Relaxed structures from a DFT study of an O dangling bond (backed by two Hf) near the interface of amorphous HfO2 on monolayer WS2

They can include metastable forms and reference structures, such as a clean host or a free molecule. Learned potentials proposed many of the starting structures, and made any amorphous part.

A periodic cell (H7Hf46O96S32W16, charge -1), relaxed in r2SCAN+rVV10:
197
Lattice="12.6808 0 0 0 10.9819 0 0 0 19.6542" pbc="T T T"
S 1.414 1.405 1.538
S 4.562 1.41 1.548
S 7.727 1.404 1.511
S 10.928 1.408 1.531
S 6.144 4.146 1.529
S 9.342 4.134 1.521
S 12.52 4.138 1.532
S 1.42 6.889 1.531
S 7.735 6.89 1.508
S 10.929 6.876 1.49
S 6.15 9.65 1.548
S 12.528 9.641 1.496
S 3.004 9.652 1.537
S 9.341 9.654 1.517
S 2.989 4.147 1.57
S 4.556 6.91 1.564
W 10.941 8.708 3.049
W 2.985 0.491 3.116
W 6.156 0.494 3.104
W 9.322 0.495 3.072
W 12.507 0.473 3.085
W 1.405 3.226 3.123
W 4.579 3.234 3.119
W 7.743 3.236 3.076
W 10.925 3.238 3.097
W 2.991 5.981 3.122
W 6.162 5.982 3.091
W 9.336 5.981 3.062
W 12.505 5.978 3.084
W 1.414 8.721 3.085
W 4.577 8.733 3.117
W 7.743 8.719 3.074
S 10.898 1.39 4.644
S 9.329 4.161 4.642
S 7.76 6.897 4.638
S 10.909 6.894 4.63
S 9.351 9.614 4.591
S 12.505 9.614 4.626
S 1.378 1.383 4.665
S 4.575 1.402 4.683
S 7.746 1.412 4.651
S 2.997 4.15 4.695
S 6.179 4.158 4.657
S 12.496 4.164 4.667
S 1.4 6.898 4.667
S 4.592 6.897 4.675
S 2.982 9.635 4.675
S 6.179 9.64 4.671
H 9.064 10.066 6.717
O 2.403 1.993 7.232
H 8.995 3.397 7.169
O 12.054 2.547 7.34
O 12.223 7.537 7.35
O 11.873 10.642 7.28
H 6.269 5.418 7.431
O 9.113 10.783 7.359
O 6.672 6.297 7.548
Hf 10.713 1.175 7.564
O 3.62 6.622 7.569
O 5.301 3.871 7.745
O 1.525 4.761 7.682
O 4.282 9.752 7.848
O 8.914 2.798 7.93
O 1.887 9.699 7.995
Hf 3.568 4.739 8.225
Hf 3.031 0.468 8.328
O 5.116 1.076 8.268
Hf 1.008 2.847 8.387
O 11.045 4.874 8.412
Hf 0.014 5.972 8.411
Hf 12.609 9.201 8.376
O 7.518 8.977 8.481
Hf 6.531 2.584 8.666
Hf 3.264 8.153 8.701
Hf 5.936 10.207 8.867
O 1.378 7.399 9.177
O 7.458 0.686 9.256
O 1.038 1.083 9.325
Hf 7.165 7.047 9.26
O 9.082 6.395 9.403
O 10.655 8.841 9.428
Hf 9.062 10.053 9.414
O 10.438 0.713 9.461
O 3.034 3.152 9.506
O 7.42 4.379 9.554
Hf 9.564 4.371 9.626
O 5.261 8.024 9.614
O 3.618 5.568 10.096
O 0.782 4.055 10.19
O 3.144 0.088 10.321
O 12.114 6.507 10.363
O 0.439 9.609 10.381
O 5.901 2.538 10.54
O 11.105 3.187 10.594
O 8.399 8.525 10.845
O 5.779 10.552 10.807
Hf 10.165 7.336 10.92
O 3.074 8.222 10.884
O 8.535 2.652 11.026
O 6.527 6.23 11.101
Hf 1.127 0.422 11.203
Hf 0.878 7.821 11.198
Hf 10.286 1.564 11.334
Hf 2.633 3.982 11.289
O 8.84 10.921 11.322
Hf 7.071 1.072 11.438
O 10.191 5.324 11.403
Hf 4.596 6.808 11.391
Hf 6.794 4.173 11.553
Hf 12.136 4.691 11.652
Hf 4.014 10.083 11.846
O 1.429 5.613 11.963
O 1.786 2.21 12.12
O 11.599 8.184 12.131
O 12.005 0.727 12.216
O 4.847 4.477 12.224
O 5.285 8.538 12.483
O 2.077 10.231 12.539
Hf 8.213 9.29 12.761
O 6.792 2.453 13.043
O 9.225 7.389 13.001
O 4.512 0.528 13.077
O 8.138 4.687 13.056
O 1.442 7.91 13.098
O 7.133 10.9 13.21
O 9.777 1.701 13.316
O 3.724 6.599 13.277
O 12.297 3.586 13.356
O 9.919 9.821 13.52
O 2.706 4.066 13.587
O 12.148 6.151 13.702
Hf 1.739 6.091 14.023
Hf 1.315 2.588 14.132
Hf 11.014 7.942 14.056
Hf 11.144 0.355 14.157
Hf 8.497 3.026 14.286
O 5.99 5.994 14.259
Hf 5.848 0.889 14.449
Hf 4.569 4.518 14.38
Hf 8.029 6.291 14.418
Hf 5.049 7.822 14.369
O 7.197 8.34 14.444
Hf 1.58 9.454 14.419
O 12.213 9.582 14.574
O 1.694 0.542 14.698
O 3.531 9.097 14.883
O 4.751 2.55 15.083
Hf 11.533 4.785 15.208
O 9.973 6.193 15.161
O 12.416 1.766 15.347
O 0.902 4.556 15.336
O 1.347 7.531 15.439
O 7.494 1.801 15.542
O 10.156 3.277 15.471
O 7.809 4.536 15.538
O 3.344 5.72 15.544
O 5.695 10.274 15.668
O 10.149 0.542 15.832
O 9.886 8.729 15.913
O 2.26 2.612 16.103
O 5.227 7.796 16.412
O 11.96 6.532 16.479
O 7.831 6.935 16.513
O 5.279 4.497 16.633
Hf 7.074 8.901 16.625
Hf 1.279 0.731 16.732
O 1.623 9.678 16.696
Hf 3.874 9.511 16.885
Hf 11.206 2.091 17.046
Hf 4.229 2.506 17.069
Hf 10.141 7.124 17.134
O 11.807 4.08 17.187
O 8.054 10.541 17.209
O 3.339 0.547 17.294
Hf 1.216 3.994 17.298
Hf 7.176 5.073 17.349
Hf 0.806 7.727 17.295
O 12.051 0.136 17.424
Hf 10.237 10.191 17.384
Hf 7.732 1.577 17.504
Hf 3.786 5.978 17.473
O 3.047 7.91 17.843
O 5.783 1.584 17.897
O 1.605 5.92 17.903
O 0.548 2.222 18.022
O 11.573 8.48 17.966
O 3.232 3.991 18.083
O 9.731 1.297 18.214
O 7.807 3.448 18.181
O 5.631 9.468 18.173
O 9.157 5.666 18.26
O 8.918 8.515 18.29
H 5.822 10.351 18.527
O 5.657 6.094 18.552
H 9.536 4.87 18.652
H 5.813 6.917 19.03
H 8.793 8.333 19.227

A periodic cell (H7Hf46O96S32W16, charge +2, net moment 1 μB), relaxed in r2SCAN+rVV10:
197
Lattice="12.6808 0 0 0 10.9819 0 0 0 19.6542" pbc="T T T"
S 7.791 1.444 1.535
S 10.99 1.443 1.544
S 9.4 4.177 1.549
S 7.801 6.919 1.543
S 10.993 6.908 1.527
S 9.406 9.683 1.531
S 12.595 9.669 1.52
S 1.483 1.437 1.559
S 4.629 1.443 1.577
S 3.06 4.18 1.6
S 6.21 4.187 1.56
S 12.587 4.173 1.558
S 1.489 6.913 1.565
S 4.629 6.937 1.599
S 3.072 9.678 1.572
S 6.214 9.679 1.575
W 3.049 0.525 3.141
W 6.222 0.527 3.123
W 9.387 0.529 3.079
W 12.568 0.508 3.1
W 1.472 3.254 3.145
W 4.645 3.266 3.145
W 7.805 3.273 3.098
W 10.985 3.272 3.109
W 6.229 6.016 3.125
W 9.398 6.016 3.096
W 12.568 6.007 3.113
W 1.479 8.746 3.11
W 11.006 8.748 3.069
W 4.643 8.76 3.146
W 7.81 8.755 3.095
W 3.062 6.011 3.153
S 10.959 1.426 4.645
S 9.419 9.658 4.601
S 12.569 9.654 4.635
S 1.448 1.419 4.673
S 4.644 1.433 4.698
S 7.818 1.444 4.66
S 3.062 4.175 4.71
S 6.246 4.188 4.682
S 9.396 4.191 4.661
S 12.556 4.185 4.678
S 1.467 6.923 4.685
S 4.66 6.926 4.702
S 7.826 6.937 4.665
S 10.981 6.935 4.654
S 3.048 9.664 4.688
S 6.25 9.675 4.687
H 9.115 10.052 6.752
O 2.43 2.001 7.192
H 9.001 3.415 7.205
O 11.792 10.647 7.215
O 12.013 2.559 7.316
H 6.245 5.405 7.441
O 12.399 7.528 7.392
O 9.075 10.796 7.362
O 6.669 6.279 7.527
Hf 10.652 1.205 7.612
O 1.526 4.727 7.592
O 3.587 6.601 7.575
O 5.266 3.853 7.761
O 4.266 9.776 7.797
O 8.9 2.773 7.927
O 1.859 9.766 7.958
Hf 3.052 0.495 8.328
O 5.115 1.072 8.255
Hf 3.533 4.712 8.252
O 10.915 4.936 8.338
Hf 0.988 2.824 8.356
Hf 12.579 9.322 8.409
Hf 12.678 5.765 8.547
O 7.513 8.949 8.487
Hf 3.216 8.2 8.605
Hf 6.525 2.57 8.671
Hf 5.93 10.185 8.855
O 1.248 7.472 9.022
O 7.449 0.662 9.257
O 0.963 1.067 9.286
Hf 7.14 7.014 9.261
O 10.648 8.814 9.393
Hf 9.043 10.029 9.431
O 10.452 0.673 9.485
O 2.917 3.149 9.544
O 9.041 6.394 9.454
O 7.402 4.377 9.559
O 5.227 8.062 9.563
Hf 9.527 4.368 9.655
O 0.54 4.225 9.901
O 3.64 5.516 10.129
O 3.109 0.157 10.322
O 12.12 6.516 10.425
O 0.395 9.667 10.372
O 5.882 2.518 10.531
O 11.068 3.161 10.589
O 2.967 8.232 10.73
O 5.739 10.548 10.786
O 8.39 8.52 10.861
O 8.505 2.643 11.023
Hf 10.152 7.323 10.954
O 6.425 6.205 11.089
Hf 1.103 0.49 11.199
Hf 0.807 7.894 11.188
Hf 4.538 6.937 11.303
O 8.823 10.912 11.333
Hf 7.045 1.05 11.444
Hf 10.258 1.548 11.363
Hf 2.868 3.963 11.429
O 10.202 5.311 11.406
Hf 6.771 4.149 11.569
Hf 12.143 4.646 11.649
Hf 3.987 10.179 11.872
O 1.461 5.421 11.953
O 1.727 2.284 12.083
O 11.579 8.235 12.14
O 11.992 0.733 12.236
O 4.809 4.251 12.271
O 5.16 8.574 12.482
O 2.028 10.227 12.501
Hf 8.214 9.28 12.78
O 8.131 4.671 13.046
O 9.226 7.375 13.006
O 1.449 7.87 13.039
O 4.495 0.627 13.05
O 6.8 2.427 13.053
O 3.7 6.536 13.156
O 7.081 10.859 13.198
O 9.754 1.678 13.333
O 12.25 3.554 13.378
O 12.142 6.126 13.644
O 9.906 9.81 13.555
O 2.728 4.005 13.672
Hf 1.741 6.053 13.994
Hf 11.013 7.917 14.082
Hf 11.13 0.34 14.18
Hf 1.28 2.576 14.15
O 5.968 5.936 14.21
Hf 8.486 3.015 14.3
Hf 4.979 7.736 14.342
Hf 4.586 4.45 14.446
Hf 8.003 6.275 14.407
O 7.134 8.306 14.406
Hf 1.567 9.438 14.393
Hf 5.851 0.885 14.464
O 12.206 9.561 14.588
O 1.665 0.532 14.684
O 3.527 9.104 14.848
O 9.942 6.156 15.149
O 4.745 2.499 15.155
Hf 11.517 4.768 15.176
O 0.893 4.549 15.33
O 12.398 1.753 15.38
O 1.363 7.517 15.387
O 10.136 3.261 15.488
O 7.767 4.522 15.539
O 3.387 5.789 15.492
O 7.477 1.783 15.553
O 5.675 10.304 15.706
O 10.13 0.535 15.858
O 9.855 8.713 15.92
O 2.228 2.588 16.127
O 11.939 6.585 16.368
O 5.204 7.789 16.377
O 7.805 6.926 16.502
O 5.246 4.494 16.64
Hf 7.047 8.894 16.596
Hf 1.242 0.714 16.736
O 1.61 9.663 16.66
Hf 3.859 9.502 16.864
Hf 11.179 2.093 17.065
Hf 4.194 2.459 17.121
Hf 10.12 7.1 17.12
O 11.782 4.104 17.18
Hf 0.788 7.726 17.244
O 8.034 10.521 17.23
O 3.304 0.527 17.331
Hf 1.185 3.983 17.301
Hf 7.148 5.07 17.349
O 12.03 0.118 17.447
Hf 10.215 10.172 17.398
Hf 7.709 1.56 17.518
Hf 3.763 5.98 17.456
O 3.035 7.907 17.836
O 1.575 5.923 17.869
O 5.768 1.575 17.96
O 0.503 2.219 18.042
O 11.566 8.439 17.972
O 3.203 3.993 18.091
O 9.707 1.284 18.248
O 7.786 3.444 18.188
O 5.62 9.41 18.182
O 9.129 5.666 18.281
O 8.919 8.492 18.306
H 5.826 10.291 18.532
H 9.506 4.836 18.595
O 5.625 6.128 18.559
H 5.777 7.027 18.881
H 8.79 8.231 19.222

A periodic cell (H7Hf46O96S32W16, charge +3), relaxed in r2SCAN+rVV10:
197
Lattice="12.6808 0 0 0 10.9819 0 0 0 19.6542" pbc="T T T"
S 7.793 1.455 1.545
S 7.8 6.934 1.546
S 10.996 6.922 1.528
S 9.41 9.698 1.539
S 12.599 9.686 1.536
S 1.486 1.452 1.578
S 4.63 1.456 1.588
S 10.997 1.454 1.562
S 3.06 4.196 1.613
S 6.211 4.196 1.566
S 9.404 4.185 1.556
S 12.589 4.185 1.572
S 1.49 6.932 1.577
S 4.627 6.954 1.606
S 3.071 9.694 1.586
S 6.213 9.694 1.584
W 6.224 0.539 3.133
W 9.388 0.541 3.091
W 12.573 0.52 3.122
W 7.808 3.286 3.105
W 10.987 3.285 3.122
W 6.229 6.028 3.127
W 9.398 6.03 3.095
W 12.567 6.025 3.121
W 1.481 8.762 3.127
W 7.812 8.77 3.099
W 11.007 8.756 3.078
W 3.054 0.54 3.157
W 1.476 3.271 3.162
W 4.647 3.28 3.154
W 3.063 6.029 3.164
W 4.643 8.775 3.156
S 9.419 9.668 4.607
S 1.456 1.437 4.691
S 4.651 1.449 4.71
S 10.958 1.44 4.661
S 7.819 1.458 4.669
S 3.068 4.194 4.723
S 6.25 4.204 4.686
S 9.395 4.208 4.666
S 12.554 4.204 4.69
S 1.464 6.938 4.698
S 4.664 6.941 4.708
S 7.826 6.949 4.664
S 10.975 6.945 4.653
S 3.052 9.678 4.704
S 6.252 9.688 4.695
S 12.566 9.664 4.651
H 9.094 10.054 6.746
O 2.362 1.993 7.188
H 9.011 3.4 7.196
O 12.213 7.533 7.32
O 11.853 10.666 7.251
O 11.999 2.615 7.373
H 6.264 5.391 7.435
O 9.098 10.797 7.359
O 6.683 6.269 7.526
O 3.601 6.626 7.52
Hf 10.678 1.185 7.612
O 1.504 4.76 7.644
O 5.283 3.865 7.713
O 4.249 9.753 7.838
O 8.917 2.775 7.934
O 1.857 9.705 7.974
O 5.083 1.068 8.248
Hf 3.554 4.745 8.189
Hf 3.009 0.458 8.333
Hf 0.982 2.861 8.419
O 10.999 4.865 8.375
Hf 0.011 5.971 8.395
Hf 12.581 9.211 8.365
O 7.502 8.97 8.462
Hf 6.496 2.563 8.658
Hf 3.244 8.147 8.681
Hf 5.916 10.196 8.852
O 1.347 7.401 9.143
O 7.435 0.676 9.246
Hf 7.146 7.047 9.246
O 1 1.076 9.304
O 2.996 3.125 9.447
O 9.075 6.356 9.377
O 10.638 8.822 9.403
Hf 9.037 10.038 9.419
O 10.443 0.679 9.483
O 7.399 4.356 9.549
O 5.24 8.01 9.58
Hf 9.517 4.332 9.654
O 0.76 4.08 10.148
O 3.591 5.551 10.057
O 3.108 0.077 10.313
O 12.087 6.486 10.34
O 0.415 9.6 10.367
O 5.872 2.525 10.529
O 11.094 3.165 10.573
O 8.381 8.5 10.824
O 5.748 10.541 10.79
Hf 10.146 7.317 10.917
O 3.048 8.208 10.86
O 8.522 2.652 11.02
O 6.5 6.216 11.073
Hf 1.1 0.417 11.192
Hf 0.852 7.804 11.181
Hf 10.267 1.551 11.35
Hf 2.633 3.98 11.277
O 8.816 10.908 11.318
Hf 7.041 1.055 11.432
O 10.168 5.303 11.4
Hf 4.571 6.798 11.378
Hf 6.75 4.163 11.551
Hf 12.115 4.679 11.641
Hf 4 10.07 11.841
O 1.416 5.593 11.945
O 1.745 2.221 12.083
O 11.577 8.165 12.118
O 11.984 0.708 12.226
O 4.793 4.472 12.189
O 5.264 8.517 12.464
O 2.052 10.227 12.544
Hf 8.181 9.268 12.754
O 6.761 2.44 13.035
O 8.103 4.67 13.048
O 9.201 7.37 12.988
O 4.481 0.511 13.076
O 1.425 7.901 13.076
O 7.1 10.881 13.197
O 9.752 1.674 13.326
O 12.262 3.578 13.347
O 3.703 6.588 13.268
O 9.889 9.798 13.525
O 2.681 4.053 13.563
O 12.135 6.138 13.687
Hf 1.726 6.075 14.011
Hf 10.985 7.916 14.05
Hf 11.131 0.311 14.146
Hf 1.278 2.6 14.107
Hf 8.462 3.003 14.269
O 5.967 5.963 14.254
Hf 5.823 0.869 14.448
Hf 4.545 4.497 14.376
Hf 8.006 6.271 14.407
Hf 5.029 7.803 14.36
O 7.172 8.318 14.433
Hf 1.558 9.422 14.415
O 12.187 9.544 14.578
O 1.599 0.538 14.669
O 3.518 9.099 14.872
O 4.732 2.536 15.083
Hf 11.514 4.782 15.197
O 9.95 6.181 15.152
O 12.38 1.763 15.328
O 0.881 4.542 15.323
O 1.345 7.512 15.427
O 7.477 1.776 15.539
O 10.139 3.254 15.469
O 7.809 4.511 15.546
O 3.321 5.685 15.537
O 5.689 10.264 15.683
O 10.153 0.527 15.857
O 9.827 8.723 15.931
O 2.232 2.592 16.093
O 5.209 7.777 16.403
O 11.932 6.545 16.454
O 7.809 6.914 16.512
O 5.26 4.478 16.644
Hf 7.065 8.887 16.613
Hf 1.288 0.722 16.73
O 1.604 9.668 16.681
Hf 3.869 9.49 16.881
Hf 11.184 2.088 17.056
Hf 4.215 2.5 17.07
Hf 10.103 7.101 17.13
O 11.788 4.077 17.183
O 8.043 10.531 17.239
O 3.325 0.533 17.285
Hf 1.194 3.984 17.29
Hf 0.787 7.717 17.282
O 12.027 0.123 17.382
Hf 7.146 5.064 17.353
Hf 10.189 10.155 17.404
Hf 7.705 1.57 17.504
Hf 3.764 5.964 17.467
O 3.026 7.896 17.842
O 5.764 1.58 17.916
O 1.574 5.908 17.895
O 0.52 2.193 18.02
O 11.544 8.474 17.972
O 3.203 3.976 18.089
O 9.72 1.298 18.235
O 7.784 3.44 18.201
O 5.626 9.426 18.186
O 9.132 5.661 18.288
O 8.891 8.489 18.312
H 5.826 10.31 18.532
H 9.512 4.841 18.625
O 5.628 6.107 18.57
H 5.781 7.001 18.904
H 8.749 8.23 19.228

A periodic cell (H7Hf46O96S32W16, net moment 1 μB), relaxed in r2SCAN+rVV10:
197
Lattice="12.6808 0 0 0 10.9819 0 0 0 19.6542" pbc="T T T"
S 7.745 1.372 1.529
S 10.946 1.373 1.547
S 6.161 4.117 1.547
S 9.357 4.105 1.535
S 10.948 6.845 1.512
S 7.753 6.858 1.528
S 9.36 9.619 1.537
S 12.547 9.605 1.521
S 1.434 1.369 1.559
S 4.58 1.375 1.57
S 3.009 4.112 1.594
S 12.54 4.106 1.552
S 1.44 6.853 1.559
S 4.575 6.874 1.588
S 3.022 9.614 1.567
S 6.167 9.613 1.57
W 12.524 0.44 3.105
W 3.003 0.458 3.14
W 6.175 0.46 3.121
W 9.34 0.463 3.086
W 1.424 3.189 3.143
W 4.598 3.2 3.138
W 7.76 3.205 3.089
W 10.941 3.206 3.107
W 3.012 5.946 3.146
W 6.181 5.949 3.111
W 9.352 5.95 3.078
W 12.52 5.944 3.105
W 1.432 8.683 3.111
W 4.596 8.696 3.141
W 7.761 8.688 3.093
W 10.959 8.677 3.07
S 10.925 6.861 4.646
S 9.369 9.586 4.608
S 12.521 9.583 4.644
S 1.399 1.352 4.681
S 4.597 1.369 4.698
S 7.767 1.382 4.662
S 10.913 1.361 4.652
S 3.017 4.112 4.71
S 6.201 4.124 4.672
S 9.347 4.128 4.652
S 12.51 4.126 4.679
S 1.416 6.859 4.686
S 4.615 6.86 4.694
S 7.779 6.865 4.655
S 3.003 9.599 4.694
S 6.2 9.608 4.688
H 9.1 10.06 6.739
O 2.39 1.994 7.202
H 9.025 3.403 7.177
O 12.056 2.545 7.308
O 12.223 7.534 7.332
O 11.856 10.635 7.258
H 6.271 5.425 7.436
O 9.107 10.802 7.355
O 6.673 6.308 7.532
O 3.608 6.638 7.545
Hf 10.712 1.18 7.588
O 5.293 3.882 7.729
O 1.521 4.768 7.655
O 4.272 9.764 7.838
O 8.932 2.792 7.927
O 1.877 9.71 7.979
Hf 3.563 4.754 8.215
Hf 3.021 0.475 8.324
O 5.105 1.085 8.257
Hf 0.998 2.861 8.378
O 11.042 4.875 8.403
Hf 0.011 5.973 8.412
Hf 12.599 9.201 8.367
O 7.514 8.989 8.473
Hf 6.521 2.591 8.665
Hf 3.255 8.164 8.693
Hf 5.928 10.216 8.864
O 7.451 0.697 9.25
O 1.367 7.413 9.166
O 1.026 1.096 9.31
Hf 7.161 7.059 9.252
O 9.075 6.401 9.399
O 10.645 8.844 9.414
Hf 9.055 10.06 9.419
O 10.45 0.707 9.475
O 3.017 3.157 9.478
O 7.416 4.38 9.542
Hf 9.56 4.377 9.625
O 5.254 8.035 9.599
O 3.612 5.576 10.08
O 0.773 4.082 10.162
O 3.132 0.096 10.312
O 12.107 6.518 10.359
O 0.429 9.62 10.368
O 5.89 2.548 10.535
O 11.102 3.191 10.588
O 8.393 8.535 10.84
O 5.769 10.563 10.802
Hf 10.158 7.343 10.918
O 3.066 8.229 10.873
O 8.529 2.663 11.026
O 6.518 6.238 11.086
Hf 1.113 0.432 11.194
Hf 0.869 7.834 11.193
Hf 10.279 1.575 11.343
Hf 2.628 3.991 11.278
O 8.832 10.932 11.322
Hf 7.061 1.082 11.438
O 10.186 5.33 11.399
Hf 4.588 6.819 11.385
Hf 6.787 4.185 11.546
Hf 12.131 4.699 11.647
Hf 4.005 10.095 11.842
O 1.427 5.616 11.954
O 1.77 2.228 12.101
O 11.591 8.199 12.126
O 11.999 0.735 12.221
O 4.835 4.491 12.21
O 5.274 8.546 12.475
O 2.065 10.242 12.529
Hf 8.208 9.301 12.76
O 6.782 2.466 13.039
O 9.218 7.4 12.997
O 4.503 0.542 13.072
O 8.127 4.699 13.054
O 1.435 7.919 13.09
O 7.123 10.91 13.207
O 9.769 1.71 13.321
O 3.718 6.607 13.272
O 12.288 3.593 13.351
O 9.912 9.831 13.524
O 2.701 4.072 13.576
O 12.141 6.159 13.69
Hf 1.734 6.099 14.015
Hf 1.307 2.598 14.125
Hf 11.01 7.952 14.052
Hf 11.138 0.363 14.162
Hf 8.489 3.039 14.285
O 5.982 6.002 14.256
Hf 5.839 0.903 14.445
Hf 4.561 4.526 14.369
Hf 8.022 6.302 14.415
Hf 5.042 7.83 14.364
O 7.189 8.352 14.44
Hf 1.576 9.465 14.412
O 12.208 9.59 14.577
O 1.687 0.554 14.692
O 3.53 9.115 14.875
O 4.748 2.565 15.085
Hf 11.526 4.796 15.199
O 9.965 6.205 15.158
O 0.895 4.565 15.327
O 12.412 1.778 15.35
O 1.355 7.541 15.431
O 7.485 1.814 15.539
O 10.149 3.289 15.472
O 7.804 4.55 15.542
O 3.339 5.721 15.54
O 5.693 10.295 15.674
O 10.142 0.558 15.84
O 9.875 8.746 15.919
O 2.257 2.624 16.1
O 5.222 7.811 16.408
O 11.955 6.556 16.459
O 7.824 6.95 16.515
O 5.274 4.509 16.648
Hf 7.071 8.92 16.616
Hf 1.274 0.744 16.729
O 1.62 9.69 16.69
Hf 3.87 9.524 16.879
Hf 11.202 2.107 17.047
Hf 4.225 2.519 17.071
Hf 10.135 7.135 17.129
O 11.802 4.099 17.185
O 8.05 10.556 17.225
O 3.334 0.56 17.298
Hf 1.211 4.008 17.29
Hf 7.167 5.09 17.349
Hf 0.802 7.74 17.283
O 12.047 0.149 17.43
Hf 10.233 10.204 17.387
Hf 7.729 1.594 17.498
Hf 3.781 5.988 17.468
O 3.046 7.923 17.847
O 5.781 1.601 17.908
O 1.597 5.934 17.903
O 0.545 2.238 18.026
O 11.57 8.486 17.973
O 3.224 4.003 18.091
O 9.727 1.317 18.226
O 7.8 3.466 18.192
O 5.629 9.48 18.178
O 9.157 5.684 18.274
O 8.916 8.525 18.299
H 5.823 10.372 18.508
H 9.538 4.865 18.611
O 5.65 6.131 18.564
H 5.804 7.007 18.94
H 8.792 8.312 19.228

A periodic cell (H7Hf46O96S32W16, charge -1), relaxed in HSE06+D3(BJ):
197
Lattice="12.6808 0 0 0 10.9819 0 0 0 19.6542" pbc="T T T"
S 7.696 1.35 1.534
S 6.111 4.095 1.545
S 9.306 4.087 1.54
S 12.48 4.088 1.546
S 1.381 6.837 1.546
S 7.702 6.841 1.532
S 10.892 6.829 1.518
S 12.486 9.589 1.521
S 1.375 1.35 1.551
S 4.529 1.355 1.559
S 10.889 1.354 1.554
S 2.952 4.092 1.576
S 4.522 6.856 1.577
S 2.966 9.597 1.551
S 6.116 9.592 1.564
S 9.301 9.597 1.553
W 2.948 0.438 3.113
W 6.12 0.439 3.105
W 9.286 0.443 3.086
W 12.472 0.422 3.092
W 1.369 3.173 3.118
W 4.542 3.181 3.114
W 7.708 3.183 3.08
W 10.889 3.188 3.1
W 2.954 5.926 3.116
W 6.126 5.928 3.095
W 9.299 5.93 3.073
W 12.47 5.926 3.088
W 1.377 8.669 3.088
W 4.54 8.68 3.117
W 7.703 8.665 3.088
W 10.904 8.657 3.067
S 10.868 1.344 4.636
S 7.706 1.361 4.643
S 6.138 4.102 4.644
S 9.292 4.107 4.634
S 7.72 6.84 4.635
S 10.877 6.839 4.629
S 9.31 9.562 4.597
S 12.473 9.566 4.624
S 1.348 1.333 4.652
S 4.537 1.35 4.665
S 2.96 4.096 4.672
S 12.465 4.111 4.652
S 1.367 6.844 4.652
S 4.551 6.841 4.659
S 2.946 9.584 4.66
S 6.136 9.588 4.662
H 9.089 10.08 6.71
O 2.39 1.992 7.226
H 9.006 3.407 7.15
O 12.227 7.565 7.343
O 11.881 10.656 7.281
O 12.057 2.556 7.351
O 9.126 10.789 7.356
H 6.279 5.442 7.452
Hf 10.722 1.184 7.561
O 6.695 6.311 7.555
O 3.616 6.639 7.587
O 1.526 4.776 7.7
O 5.306 3.904 7.763
O 8.928 2.819 7.914
O 4.284 9.774 7.856
O 1.893 9.718 7.99
Hf 3.572 4.763 8.244
Hf 3.028 0.482 8.326
O 5.119 1.098 8.261
Hf 1.017 2.859 8.386
O 11.05 4.906 8.402
Hf 0.012 6.003 8.396
Hf 12.619 9.22 8.378
O 7.516 9.008 8.491
Hf 6.531 2.608 8.672
Hf 3.265 8.178 8.703
Hf 5.939 10.244 8.862
O 1.372 7.429 9.17
O 7.459 0.709 9.254
O 1.057 1.099 9.331
Hf 7.169 7.08 9.26
O 9.078 6.412 9.408
O 10.659 8.856 9.426
Hf 9.071 10.07 9.412
O 10.437 0.729 9.457
O 3.028 3.173 9.5
O 7.442 4.368 9.559
Hf 9.576 4.394 9.614
O 5.261 8.027 9.612
O 3.616 5.566 10.12
O 0.782 4.037 10.217
O 3.151 0.091 10.318
O 12.127 6.515 10.353
O 0.449 9.622 10.385
O 5.912 2.554 10.546
O 11.091 3.21 10.594
O 8.418 8.542 10.849
O 5.788 10.56 10.801
Hf 10.176 7.351 10.912
O 3.081 8.227 10.874
O 8.536 2.656 11.045
O 6.528 6.235 11.08
Hf 1.142 0.433 11.205
Hf 0.886 7.829 11.197
Hf 10.287 1.581 11.331
Hf 2.616 3.989 11.289
O 8.845 10.937 11.318
Hf 7.075 1.085 11.44
O 10.198 5.346 11.394
Hf 4.605 6.82 11.389
Hf 6.811 4.183 11.559
Hf 12.136 4.707 11.653
Hf 4.027 10.101 11.844
O 1.424 5.628 11.963
O 1.803 2.214 12.131
O 11.613 8.181 12.123
O 12.012 0.748 12.203
O 4.882 4.493 12.245
O 5.276 8.544 12.482
O 2.098 10.246 12.539
Hf 8.237 9.311 12.762
O 6.812 2.463 13.048
O 9.236 7.414 13.007
O 4.548 0.551 13.056
O 8.144 4.707 13.068
O 1.462 7.923 13.092
O 7.147 10.912 13.205
O 9.796 1.722 13.313
O 3.742 6.601 13.281
O 12.318 3.61 13.351
O 9.941 9.839 13.512
O 2.713 4.088 13.576
O 12.161 6.172 13.719
Hf 1.745 6.107 14.02
Hf 11.025 7.965 14.048
Hf 11.165 0.375 14.144
Hf 1.327 2.607 14.133
Hf 8.517 3.047 14.287
O 6.005 6.019 14.274
Hf 5.866 0.917 14.438
Hf 4.577 4.547 14.371
Hf 8.045 6.314 14.43
Hf 5.059 7.837 14.366
O 7.206 8.358 14.44
Hf 1.594 9.466 14.415
O 12.232 9.605 14.543
O 1.698 0.553 14.698
O 3.544 9.11 14.882
O 4.765 2.572 15.079
Hf 11.55 4.81 15.217
O 9.994 6.226 15.168
O 12.432 1.784 15.338
O 0.915 4.566 15.334
O 1.337 7.55 15.431
O 7.51 1.824 15.539
O 10.176 3.302 15.46
O 7.834 4.564 15.544
O 3.351 5.737 15.543
O 5.707 10.298 15.657
O 10.175 0.559 15.821
O 9.946 8.742 15.907
O 2.273 2.623 16.097
O 5.232 7.829 16.411
O 11.976 6.517 16.52
O 7.841 6.972 16.522
O 5.289 4.518 16.633
Hf 7.061 8.935 16.619
Hf 1.299 0.745 16.727
O 1.64 9.69 16.69
Hf 3.877 9.521 16.882
Hf 11.228 2.099 17.036
Hf 4.245 2.519 17.062
Hf 10.167 7.147 17.144
O 11.827 4.076 17.184
O 8.072 10.553 17.195
O 3.35 0.563 17.29
Hf 1.23 4.002 17.294
Hf 0.825 7.732 17.295
O 12.069 0.155 17.419
Hf 7.191 5.094 17.35
Hf 10.261 10.209 17.367
Hf 7.747 1.592 17.499
Hf 3.793 5.982 17.473
O 3.052 7.919 17.839
O 5.798 1.599 17.89
O 1.629 5.924 17.905
O 0.571 2.23 18.015
O 11.612 8.493 17.964
O 3.244 3.998 18.074
O 9.744 1.31 18.197
O 7.813 3.462 18.171
O 5.631 9.523 18.165
O 9.168 5.684 18.259
O 8.981 8.552 18.299
H 5.803 10.422 18.476
H 9.541 4.89 18.648
O 5.661 6.093 18.556
H 5.819 6.877 19.085
H 8.892 8.44 19.246
